Relaxed structures: R-3m RbTmS2(10-11) on Fd-3m Si(100)

4 cells of RbTmS2(10-11) on 8 of Si(100), with [01-1-1] along [011]; the film is strained by −0.4% and −3.3% in the plane and +0.6% along its normal. The learned potential PET-MAD placed the film on the substrate, for up to three pairs of terminations. DFT then relaxed up to 6 Å on each side of the interface, with the rest of the substrate held and the rest of the film rigid, and the same atoms of each slab alone.

The strained slab of R-3m RbTmS2(10-11) alone (24 Rb, 48 S and 24 Tm atoms), relaxed in r2SCAN+rVV10:
96
Lattice="-7.6806 0 0 -3.8403 -15.3612 0 0 0 34.56" pbc="T T F"
Rb -4.794 -7.806 6.659
Rb -6.713 -0.124 6.656
S -8.845 -13.017 7.733
S -9.75 -9.117 7.683
S -3.084 -5.337 7.733
S -3.991 -1.436 7.683
Tm -8.078 -10.777 8.846
Tm -2.318 -3.096 8.846
Tm -7.088 -14.585 8.879
Tm -9.008 -6.904 8.879
S -5.942 -12.251 9.619
S -6.841 -8.415 9.561
S -7.862 -4.57 9.619
S -1.081 -0.734 9.561
Rb -4.057 -9.758 10.228
Rb -5.978 -2.076 10.229
Rb -10.807 -13.517 10.285
Rb -5.047 -5.835 10.285
S -7.988 -14.85 11.29
S -8.945 -10.983 11.282
S -2.228 -7.169 11.29
S -3.185 -3.302 11.282
Tm -7.82 -8.671 12.15
Tm -2.06 -0.99 12.15
Tm -6.875 -12.512 12.152
Tm -8.795 -4.831 12.152
S -4.846 -14.023 13.075
S -5.806 -10.182 13.075
S -6.766 -6.342 13.075
S -7.726 -2.502 13.075
Rb -3.048 -11.537 13.851
Rb -4.008 -7.696 13.851
Rb -4.968 -3.856 13.851
Rb -5.928 -0.016 13.851
S -7.969 -12.892 14.626
S -8.929 -9.052 14.626
S -2.209 -5.212 14.626
S -3.169 -1.371 14.626
Tm -5.925 -14.355 15.564
Tm -6.886 -10.515 15.564
Tm -7.846 -6.675 15.564
Tm -1.125 -2.834 15.564
S -4.844 -11.974 16.503
S -5.804 -8.133 16.503
S -6.764 -4.293 16.503
S -7.724 -0.453 16.503
Rb -9.766 -13.328 17.28
Rb -3.045 -9.488 17.28
Rb -4.005 -5.647 17.28
Rb -4.965 -1.807 17.28
S -7.007 -14.684 18.055
S -7.967 -10.843 18.055
S -8.927 -7.003 18.055
S -2.206 -3.163 18.055
Tm -5.923 -12.306 18.993
Tm -6.883 -8.466 18.993
Tm -7.843 -4.626 18.993
Tm -1.123 -0.785 18.993
S -3.881 -13.765 19.932
S -4.841 -9.925 19.932
S -5.801 -6.085 19.932
S -6.761 -2.244 19.932
Rb -8.803 -15.12 20.709
Rb -9.763 -11.279 20.709
Rb -3.043 -7.439 20.709
Rb -4.003 -3.599 20.709
S -7.004 -12.635 21.484
S -7.964 -8.795 21.484
S -1.244 -4.954 21.484
S -2.204 -1.114 21.484
Tm -4.971 -14.144 22.464
Tm -5.912 -10.304 22.456
Tm -6.891 -6.464 22.464
Tm -7.832 -2.623 22.456
S -3.806 -11.822 23.334
S -4.762 -7.956 23.324
S -5.726 -4.141 23.334
S -6.682 -0.276 23.324
Rb -9.642 -9.295 24.329
Rb -3.882 -1.615 24.329
Rb -8.717 -13.064 24.39
Rb -2.957 -5.383 24.39
S -6.846 -10.567 25.037
S -1.086 -2.886 25.037
S -5.947 -14.4 25.097
S -7.867 -6.719 25.097
Tm -4.668 -12.03 25.838
Tm -5.665 -8.222 25.796
Tm -6.588 -4.349 25.838
Tm -7.585 -0.542 25.796
S -3.854 -9.774 26.942
S -5.774 -2.093 26.942
S -10.641 -13.683 27.01
S -4.88 -6.003 27.01
Rb -7.928 -14.999 28.006
Rb -2.167 -7.318 28.006
